Relaxed surfaces of Mo2N (I41/amd)

Miller indices refer to the conventional cell with roughly a = 4.2 Å, c = 8.0 Å. A slab's termination, or an adsorbate's site, needn't be the most stable one. Unless it was free, the lattice is the bulk crystal's, which may come from another functional.

A (001) slab with N added as an adsorbate (Mo24N13), relaxed in r2SCAN with the first 18 atoms held:
37
Lattice="4.2556 4.2556 0 -4.2556 4.2556 0 0 0 24.6984" pbc="T T F"
N 0 3.192 5.877
N 0 7.447 5.877
Mo -2.128 3.192 6.152
Mo 2.128 3.192 6.152
Mo 0 1.064 6.252
Mo 0 5.32 6.252
Mo -2.128 5.32 7.927
Mo 2.128 5.32 7.927
Mo 0 3.192 8.037
Mo 0 7.447 8.037
N -2.128 3.192 8.146
N 2.128 3.192 8.146
Mo 0 1.064 10.001
Mo 0 5.32 10.001
N -2.128 5.32 10.109
N 2.128 5.32 10.109
Mo -2.128 3.192 10.217
Mo 2.128 3.192 10.217
Mo 0.002 3.182 11.877
Mo 0.001 7.418 11.903
N -0.001 1.068 12.104
N -0.002 5.321 12.067
Mo -2.136 5.322 12.189
Mo 2.133 5.322 12.188
N -0.002 3.211 13.97
N -0.002 7.478 14.036
Mo -2.131 3.247 14.134
Mo 2.126 3.246 14.134
Mo -0.007 1.071 14.234
Mo -0.01 5.305 14.184
Mo -0.009 2.958 15.969
Mo -2.146 5.318 16.007
Mo 2.139 5.314 16.011
Mo -0.003 7.206 16.04
N -2.127 3.174 16.282
N 2.116 3.173 16.279
N -0.01 0.913 16.51
